Relaxed surfaces of MgSnAs2 (I-42d)

Miller indices refer to the conventional cell with roughly a = 6.0 Å, c = 11.8 Å. A slab's termination, or an adsorbate's site, needn't be the most stable one. Unless it was free, the lattice is the bulk crystal's, which may come from another functional.

A (102) slab (20 As, 10 Mg and 10 Sn atoms), relaxed in LDA:
40
Lattice="6.0205 0 0 0 16.8552 0 0 0 22.7562" pbc="T T F"
As 1.305 8.441 6.834
As 1.424 12.751 6.836
As 1.42 4.134 7.038
As 1.566 16.848 6.976
Mg 2.681 6.403 7.492
Mg 2.635 10.528 7.483
Sn 2.711 14.659 7.737
Sn 2.757 2.088 7.798
Sn 0.177 8.434 9.108
As 4.657 10.543 9.118
As 4.597 6.36 9.211
Mg 0.217 12.61 9.163
Mg 0.148 16.789 9.223
Sn 0.075 4.264 9.269
As 4.7 2.064 9.419
As 4.674 14.698 9.383
Sn 3.157 10.512 11.245
Mg 3.07 6.331 11.29
As 1.568 8.439 11.35
As 1.604 4.17 11.378
As 1.599 12.598 11.378
As 1.568 16.757 11.406
Mg 3.07 2.009 11.466
Sn 3.157 14.684 11.512
As 4.7 6.277 13.337
As 4.674 10.498 13.374
As 4.597 1.98 13.545
Sn 0.075 4.076 13.487
Mg 0.148 8.406 13.533
Mg 0.217 12.585 13.593
As 4.657 14.653 13.638
Sn 0.177 16.762 13.648
Sn 2.757 6.252 14.958
Sn 2.711 10.537 15.019
Mg 2.681 1.938 15.264
Mg 2.635 14.668 15.273
As 1.42 4.207 15.718
As 1.566 8.347 15.78
As 1.424 12.445 15.92
As 1.305 16.754 15.922

A (110) slab (12 As, 6 Mg and 6 Sn atoms), relaxed in LDA:
24
Lattice="7.2733 0 0 -2.2899 6.9034 0 0 0 24.9733" pbc="T T F"
As 3.592 2.628 6.787
As -1.152 6.127 7.049
Sn 3.414 0.304 7.63
Mg 5.837 3.572 7.635
Mg 2.616 3.316 9.106
As 2.603 5.911 9.278
Sn -2.237 6.846 9.29
As 0.157 2.539 9.363
As 3.771 2.552 11.327
As -1.02 6.001 11.436
Mg 1.425 6.851 11.422
Sn -1.052 3.402 11.498
Sn 2.585 3.402 13.475
As 2.617 6.001 13.537
As 0.134 2.552 13.647
Mg -2.212 6.851 13.551
As 3.794 2.539 15.61
As -1.034 5.911 15.695
Sn 1.399 6.846 15.683
Mg -1.021 3.316 15.868
Sn 7.051 0.304 17.343
Mg 2.2 3.572 17.339
As 2.485 6.127 17.925
As -0.045 2.628 18.187

A (211) slab (16 As, 8 Mg and 8 Sn atoms), relaxed in LDA with the first 12 atoms held:
32
Lattice="7.2733 0 0 -0.2018 11.1961 0 0 0 24.498" pbc="T T F"
Mg 5.927 5.576 10.441
As 3.488 6.372 10.763
Mg 4.782 1.574 11.097
As 2.343 2.366 11.429
Sn 3.435 8.768 11.754
As 0.991 9.568 12.088
Sn 2.29 4.766 12.41
As 7.119 5.57 12.735
Mg 1.145 0.764 13.066
As 5.98 1.561 13.388
Mg 7.072 7.959 13.722
As 4.633 8.751 14.054
As 2.393 3.977 7.349
Sn 4.98 4.427 7.377
As 0.86 0.078 7.958
As 6.782 7.127 8.524
Mg 3.028 10.781 8.496
Mg 1.773 6.021 8.781
Sn 1.156 2.476 9.085
As 5.929 3.133 9.432
Sn -0.102 9.394 9.676
As 4.774 10.354 10.214
Sn 5.924 3.883 14.473
As 3.435 4.841 14.781
Sn 4.694 11.173 15.025
As 2.498 0.833 15.333
Mg 2.871 7.361 15.284
Mg 1.826 3.195 15.968
As 0.574 7.9 16.283
Sn 0.683 10.382 16.355
As 6.692 3.128 16.924
As 6.211 0.752 17.224

A (116) slab (24 As, 12 Mg and 12 Sn atoms), relaxed in LDA with the first 16 atoms held:
48
Lattice="8.5142 0 0 0 14.0672 0 0 0 23.6918" pbc="T T F"
Mg 0 4.945 10.729
Sn 4.257 4.945 10.729
Mg 2.129 11.978 10.729
Sn 6.386 11.978 10.729
As 2.134 0.457 11.178
As 6.38 0.466 11.173
As 4.262 7.5 11.173
As 8.509 7.49 11.178
Sn 0 1.08 12.514
Mg 4.257 1.08 12.514
Sn 2.129 8.113 12.514
Mg 6.386 8.113 12.514
As 0.005 3.635 12.958
As 4.252 3.625 12.962
As 2.123 10.669 12.958
As 6.391 10.659 12.962
As 0.046 1.497 7.288
As 2.083 8.531 7.288
As 4.218 1.341 7.493
As 6.425 8.375 7.493
Sn 5.422 6.083 7.634
Sn 5.22 13.116 7.634
Mg 2.512 6.109 7.738
Mg 8.131 13.142 7.738
Sn 2.039 1.678 8.849
Mg 6.496 1.848 8.833
Sn 0.09 8.712 8.849
Mg 4.146 8.882 8.833
As 2.101 4.246 9.441
As 6.405 4.401 9.376
As 0.028 11.28 9.441
As 4.237 11.434 9.376
Sn 6.344 4.055 14.347
Sn 4.299 11.088 14.347
Mg 2.163 4.251 14.361
Mg 8.48 11.285 14.361
As 6.186 6.63 14.683
As 4.457 13.664 14.683
As 2.017 6.875 14.875
As 0.111 13.908 14.875
Sn 2.427 0.821 15.568
Sn 8.216 7.854 15.568
Mg 6.406 0.842 15.781
Mg 4.237 7.875 15.781
As 3.125 3.05 16.59
As 7.517 10.083 16.59
As 5.543 3.088 16.68
As 5.1 10.121 16.68

A (323) slab (28 As, 14 Mg and 14 Sn atoms), relaxed in LDA with the first 22 atoms held:
56
Lattice="11.1979 0 0 -4.5931 12.4202 0 0 0 24.89" pbc="T T F"
Sn 9.579 0.861 10.43
As 6.439 4.625 10.616
Mg 5.599 2.189 10.814
As 2.454 5.956 11.01
Mg 1.618 3.517 11.198
As -1.518 7.29 11.396
Sn 8.836 4.845 11.582
As 5.703 8.616 11.771
Sn 4.855 6.173 11.967
As 1.715 9.938 12.153
Mg 0.875 7.501 12.351
As -2.27 11.268 12.547
Mg -3.106 8.829 12.735
As 9.549 0.182 12.933
Sn 4.112 10.157 13.119
As 5.572 1.508 13.308
Sn 0.131 11.485 13.504
As 1.584 2.83 13.69
Mg 0.744 0.393 13.888
As 8.797 4.16 14.084
Mg 7.961 1.721 14.272
As 4.825 5.495 14.47
As 4.5 5.324 7.12
As 8.079 7.817 7.318
As 0.79 7.138 7.423
Sn 4.846 2.825 7.804
Mg 0.03 5.014 8.517
Mg 6.576 6.129 8.456
Mg 6.764 9.631 8.529
Sn 3.087 6.854 8.701
Sn -1.167 8.15 8.919
As -0.269 10.564 8.908
As -4.36 12.207 8.853
As 7.239 0.867 9.335
As 4.461 9.058 9.567
As 3.229 2.164 9.722
Mg 2.247 10.785 9.757
Sn -2.042 12.077 10.042
As -0.765 3.346 10.227
Sn 3.902 3.03 14.732
As 0.658 6.965 14.888
Sn 0.068 4.439 15.009
Mg 7.286 5.957 15.027
As 8.039 8.343 15.259
Mg 3.116 7.175 15.36
As 4.054 9.534 15.645
As 0.138 10.914 16.046
As -3.888 11.851 16.329
Mg 2.643 11.549 16.391
Sn -0.833 8.433 16.558
Mg 3.046 0.329 16.763
Sn 10.411 1.374 16.936
As 7.924 1.547 16.916
Sn 6.357 9.472 16.943
As 3.119 2.881 17.276
As 0.754 3.47 17.412

A (323) slab (28 As, 14 Mg and 14 Sn atoms), relaxed in LDA with the first 22 atoms held:
56
Lattice="11.1979 0 0 -4.5931 12.4202 0 0 0 24.89" pbc="T T F"
Sn 9.579 0.861 10.43
As 6.439 4.625 10.616
Mg 5.599 2.189 10.814
As 2.454 5.956 11.01
Mg 1.618 3.517 11.198
As -1.518 7.29 11.396
Sn 8.836 4.845 11.582
As 5.703 8.616 11.771
Sn 4.855 6.173 11.967
As 1.715 9.938 12.153
Mg 0.875 7.501 12.351
As -2.27 11.268 12.547
Mg -3.106 8.829 12.735
As 9.549 0.182 12.933
Sn 4.112 10.157 13.119
As 5.572 1.508 13.308
Sn 0.131 11.485 13.504
As 1.584 2.83 13.69
Mg 0.744 0.393 13.888
As 8.797 4.16 14.084
Mg 7.961 1.721 14.272
As 4.825 5.495 14.47
As 4.479 5.34 7.131
As 8.073 7.821 7.322
As 0.793 7.145 7.428
Sn 4.84 2.832 7.793
Mg 0.113 5.009 8.548
Mg 6.57 6.124 8.452
Mg 6.754 9.637 8.516
Sn 3.09 6.891 8.712
As -0.29 10.581 8.842
Sn -1.166 8.157 8.92
As -4.359 12.212 8.858
As 7.247 0.89 9.308
As 4.455 9.092 9.583
As 3.224 2.165 9.723
Mg 2.203 10.823 9.769
Sn -2.037 12.072 10.041
As -0.766 3.347 10.225
Sn 3.902 3.031 14.731
As 0.663 6.965 14.891
Sn 0.069 4.439 15.009
Mg 7.287 5.958 15.025
As 8.036 8.346 15.26
Mg 3.122 7.181 15.362
As 4.069 9.532 15.647
As 0.145 10.921 16.049
As -3.878 11.855 16.335
Mg 2.656 11.542 16.391
Sn -0.833 8.441 16.543
Mg 3.052 0.335 16.77
Sn 10.419 1.373 16.938
As 7.93 1.543 16.914
Sn 6.364 9.476 16.962
As 3.121 2.89 17.276
As 0.755 3.475 17.413

A (100) slab (16 As, 8 Mg and 8 Sn atoms), relaxed in LDA:
32
Lattice="6.0205 0 0 0 11.7946 0 0 0 26.3758" pbc="T T F"
As 4.938 11.21 7.154
As 0.713 1.057 7.258
Sn 5.527 3.044 8.644
Sn 2.918 0.206 8.743
Mg 5.658 9.394 8.845
Mg 3.562 5.109 9.159
As 1.396 4.189 10.129
As 4.587 7.329 10.054
As 1.627 10.219 10.16
As 4.35 1.563 10.426
Mg 5.999 11.738 11.546
Sn 0.104 5.857 11.626
Sn 3.084 8.749 11.693
Mg 2.859 2.978 11.885
As 1.395 1.354 13.202
As 4.514 4.464 13.199
As 1.616 7.251 13.174
As 4.517 10.362 13.176
Mg 0.151 8.875 14.491
Sn 5.947 2.852 14.683
Sn 2.906 11.754 14.749
Mg 3.032 5.841 14.83
As 4.681 7.46 15.949
As 1.383 4.322 16.216
As 1.614 10.087 16.247
As 4.444 1.432 16.322
Mg 5.468 11.006 17.217
Mg 3.373 3.497 17.531
Sn 0.092 6.103 17.633
Sn 3.503 8.942 17.732
As 2.297 6.955 19.118
As 4.093 5.313 19.222

A (305) slab (56 As, 28 Mg and 28 Sn atoms), relaxed in LDA with the first 42 atoms held:
112
Lattice="12.0409 0 0 -3.0102 23.228 0 0 0 25.0196" pbc="T T F"
As -1.505 19.479 10.594
As 4.515 19.479 10.594
Sn 0 17.376 10.79
Sn 6.02 17.376 10.79
As -1.513 15.278 10.981
As 4.508 15.278 10.981
Sn 0 13.18 11.172
Sn 6.02 13.18 11.172
As 4.515 11.077 11.369
As 10.536 11.077 11.369
Mg 0 8.984 11.554
Mg 6.02 8.984 11.554
As 4.523 6.885 11.746
As 10.543 6.885 11.746
Mg 0 4.787 11.937
Mg 6.02 4.787 11.937
As 4.515 2.694 12.122
As 10.536 2.694 12.122
Sn 0 0.591 12.319
Sn 6.02 0.591 12.319
As 1.498 21.72 12.51
As 7.518 21.72 12.51
Sn 3.01 19.622 12.701
Sn 9.031 19.622 12.701
As 1.505 17.519 12.898
As 7.526 17.519 12.898
Mg 3.01 15.426 13.083
Mg 9.031 15.426 13.083
As 1.513 13.328 13.274
As 7.533 13.328 13.274
Mg 3.01 11.229 13.465
Mg 9.031 11.229 13.465
As 1.505 9.136 13.651
As 7.526 9.136 13.651
Sn 3.01 7.033 13.847
Sn 9.031 7.033 13.847
As 1.498 4.935 14.038
As 7.518 4.935 14.038
Sn 3.01 2.837 14.229
Sn 9.031 2.837 14.229
As 1.505 0.734 14.426
As 7.526 0.734 14.426
As 10.406 6.773 7.42
As 4.323 6.613 7.476
As -0.633 11.695 7.546
As 4.489 2.424 7.688
As 10.449 2.493 7.673
Mg -0.322 9.049 7.919
As 1.322 21.483 8.005
As 7.309 21.544 7.99
Mg 5.458 8.875 8.142
Sn 5.68 4.598 8.325
Sn -0.389 4.678 8.264
As 1.105 17.229 8.486
As 7.132 17.317 8.499
Sn 5.617 0.277 8.631
Sn 11.584 0.347 8.616
As 1.275 12.666 8.846
As 7.337 13.103 8.896
Mg 2.519 19.326 8.931
Mg 8.516 19.415 8.946
Sn 3.329 10.812 9.02
Sn 9.263 11.394 9.19
Mg 2.501 15.245 9.215
Mg 8.586 15.362 9.244
As 7.676 9.196 9.393
Sn 9.02 6.987 9.627
As 1.599 8.916 9.553
Sn 2.934 6.762 9.689
As 1.565 4.576 9.868
As 7.656 4.759 9.891
Mg 3.09 2.479 9.955
Mg 9.087 2.584 9.959
As 1.543 0.43 10.218
As 7.599 0.476 10.24
Mg 0.077 21.531 10.321
Mg 6.088 21.551 10.32
Mg 0.069 21.895 14.694
Mg 6.098 21.909 14.704
As -1.437 19.737 14.782
As 4.562 19.786 14.797
As -1.39 15.465 15.139
As 4.591 15.631 15.142
Mg 0.054 17.636 15.054
Mg 6.106 17.732 15.077
Sn 5.971 13.448 15.339
Sn -0.038 13.235 15.387
As 4.603 11.312 15.476
As -1.359 11.012 15.617
Mg -0.45 4.864 15.778
Mg 5.52 4.956 15.805
Sn 0.239 8.819 15.831
Sn 6.322 9.405 15.991
Mg 11.536 0.825 16.078
Mg 5.521 0.866 16.085
As 10.345 7.119 16.128
As 4.279 7.547 16.173
Sn 2.563 19.905 16.396
Sn 8.626 19.904 16.401
As 10.14 2.909 16.522
As 4.115 2.974 16.531
Sn 2.625 15.561 16.735
Sn 8.689 15.593 16.726
Mg 8.461 11.336 16.871
As 1.297 21.942 17.018
As 7.335 21.917 17.025
Mg 2.684 11.171 17.105
As 1.427 17.749 17.332
As 7.499 17.767 17.352
As 2.377 8.525 17.478
As 1.374 13.459 17.572
As 7.327 13.584 17.577

A (103) slab (32 As, 16 Mg and 16 Sn atoms), relaxed in LDA with the first 22 atoms held:
64
Lattice="6.0205 0 0 0 21.5714 0 0 0 27.4872" pbc="T T F"
Mg 3.01 8.061 11.686
Mg 0 18.847 11.686
As 1.513 10.128 12.098
As 4.523 20.913 12.098
Mg 0 1.408 12.509
Mg 3.01 12.194 12.509
As 4.515 3.468 12.925
As 1.505 14.254 12.925
Sn 0 5.541 13.332
Sn 3.01 16.326 13.332
As 4.508 7.607 13.744
As 1.498 18.393 13.744
Sn 0 9.673 14.155
Sn 3.01 20.459 14.155
As 1.505 0.96 14.563
As 4.515 11.746 14.563
Mg 3.01 3.02 14.978
Mg 0 13.806 14.978
As 1.513 5.087 15.39
As 4.523 15.872 15.39
Mg 3.01 7.153 15.801
Mg 0 17.939 15.801
As 2.423 6.015 7.475
As 1.502 10.648 7.832
As 4.28 0.163 7.89
Sn 2.853 8.461 8.282
As 1.239 15.064 8.482
Sn 5.16 19.331 8.47
As 4.149 4.703 8.644
Mg 5.432 2.276 8.698
Mg 2.624 12.9 8.734
Mg 0.215 6.203 9.062
Mg 2.734 16.92 9.415
As 1.496 19.252 9.541
As 4.86 8.306 9.819
Sn 0.048 10.584 10.011
Sn 2.887 21.417 10.039
As 1.401 1.996 10.406
As 4.543 12.63 10.43
Sn 0.107 14.706 10.747
Sn 2.988 4.026 10.905
As 1.452 6.043 11.285
As 4.545 16.755 11.253
As 1.535 9.244 16.234
As 4.463 19.957 16.202
Sn 5.998 0.403 16.582
Sn 3.117 11.294 16.741
As 4.411 2.433 17.081
As 1.533 13.37 17.057
Sn 5.897 4.583 17.448
Sn 3.058 15.416 17.476
As 1.85 17.694 17.668
As 4.506 6.748 17.946
Mg 5.744 9.08 18.072
Mg 3.225 19.797 18.425
Mg 2.422 2.152 18.79
Mg 5.634 13.1 18.753
As 1.139 21.297 18.843
Sn 2.15 6.669 19.017
As 4.249 10.936 19.005
Sn 5.863 17.539 19.205
As 1.27 4.265 19.597
As 4.512 15.352 19.655
As 5.433 19.985 20.012
